Relaxed structures from a DFT study of O on Se's site next to O on Se's site in WSe2 (P63/mmc); 2H polytype, at the measured lattice

They can include metastable forms, forms that only their symmetry keeps from distorting, and reference structures, such as a clean host or a free molecule. Many lattices were held, and may come from another functional. Learned potentials proposed many of the starting structures, and made any amorphous part.

A supercell with the defect (2 O, 78 Se and 40 W atoms), relaxed in r2SCAN:
120
Lattice="6.564 -11.3692 0 3.282 0 12.96 -11.487 -8.5269 0" pbc="T T T"
Se -3.285 -18.947 1.566
Se -4.923 -16.108 1.572
Se -1.641 -16.107 1.57
Se -6.563 -13.264 1.57
Se -3.282 -13.264 1.57
Se 0.004 -13.263 1.572
Se 3.288 -13.259 1.573
Se -8.204 -10.422 1.567
Se -4.923 -10.422 1.57
Se -1.64 -10.422 1.571
Se 1.643 -10.423 1.572
Se 4.923 -10.429 1.573
Se -6.564 -7.578 1.569
Se -3.281 -7.578 1.571
Se 0.001 -7.578 1.571
Se 3.282 -7.582 1.572
Se -4.921 -4.736 1.571
Se -1.642 -4.735 1.572
Se 1.64 -4.737 1.571
Se -0.009 -1.893 1.568
W -4.922 -18.003 3.241
W -1.641 -18.002 3.238
W -6.564 -15.159 3.239
W -3.282 -15.158 3.239
W 0 -15.159 3.24
W -8.204 -12.314 3.239
W -4.921 -12.316 3.239
W -1.64 -12.316 3.24
W 1.644 -12.316 3.242
W 4.926 -12.317 3.249
W -9.848 -9.474 3.23
W -6.567 -9.473 3.238
W -3.282 -9.474 3.239
W 0 -9.475 3.24
W 3.285 -9.476 3.242
W -4.922 -6.631 3.24
W -1.64 -6.631 3.24
W 1.642 -6.631 3.241
W -3.283 -3.788 3.242
W 0.001 -3.785 3.239
Se -3.28 -18.956 4.907
Se -4.924 -16.107 4.908
Se -1.642 -16.107 4.908
Se -6.564 -13.262 4.908
Se -3.281 -13.263 4.908
Se 0.001 -13.264 4.909
Se 3.283 -13.265 4.914
Se -8.212 -10.417 4.906
Se -4.925 -10.419 4.907
Se -1.642 -10.421 4.909
Se 1.641 -10.421 4.911
Se 4.926 -10.42 4.914
Se -6.565 -7.58 4.907
Se -3.281 -7.578 4.908
Se 0.001 -7.578 4.909
Se 3.283 -7.577 4.909
Se -4.924 -4.737 4.909
Se -1.64 -4.736 4.909
Se 1.643 -4.734 4.909
Se 0.01 -1.891 4.911
Se -1.694 -18.067 8.059
Se -3.281 -15.17 8.052
Se -0.007 -15.18 8.057
Se 3.293 -15.157 8.054
Se -4.926 -12.315 8.053
Se -1.633 -12.319 8.055
Se 1.668 -12.326 8.057
Se 5.013 -12.332 8.06
Se -6.645 -9.491 8.059
Se -3.298 -9.472 8.057
Se 0.008 -9.471 8.057
Se 3.307 -9.479 8.055
Se 6.622 -9.534 8.06
Se -4.936 -6.642 8.052
Se -1.631 -6.612 8.057
Se 1.652 -6.612 8.053
Se 4.933 -6.628 8.057
Se 0.036 -3.709 8.059
Se 3.265 -3.714 8.06
O 1.646 -0.948 8.543
W -1.658 -16.139 9.721
W 1.642 -16.115 9.72
W -3.281 -13.269 9.72
W 0.012 -13.276 9.72
W 3.326 -13.267 9.72
W 8.209 -10.612 9.72
W -4.955 -10.423 9.72
W -1.642 -10.419 9.721
W 1.659 -10.424 9.721
W 4.956 -10.436 9.721
W -6.588 -7.597 9.72
W -3.285 -7.572 9.72
W 0.011 -7.566 9.719
W 3.292 -7.576 9.721
W 6.579 -7.602 9.719
W -1.618 -4.705 9.72
W 1.65 -4.707 9.719
W 4.917 -4.716 9.721
W 0.17 -1.8 9.72
W 3.123 -1.803 9.72
O 1.647 -0.948 10.897
Se -1.694 -18.068 11.381
Se -3.28 -15.169 11.387
Se -0.008 -15.179 11.384
Se 3.293 -15.157 11.386
Se -4.925 -12.313 11.387
Se -1.633 -12.32 11.384
Se 1.668 -12.325 11.383
Se 5.014 -12.333 11.381
Se -6.644 -9.491 11.381
Se -3.299 -9.471 11.383
Se 0.007 -9.469 11.383
Se 3.306 -9.479 11.387
Se 6.623 -9.533 11.379
Se -4.935 -6.642 11.388
Se -1.632 -6.611 11.382
Se 1.653 -6.613 11.387
Se 4.935 -6.629 11.383
Se 0.037 -3.711 11.38
Se 3.264 -3.715 11.38
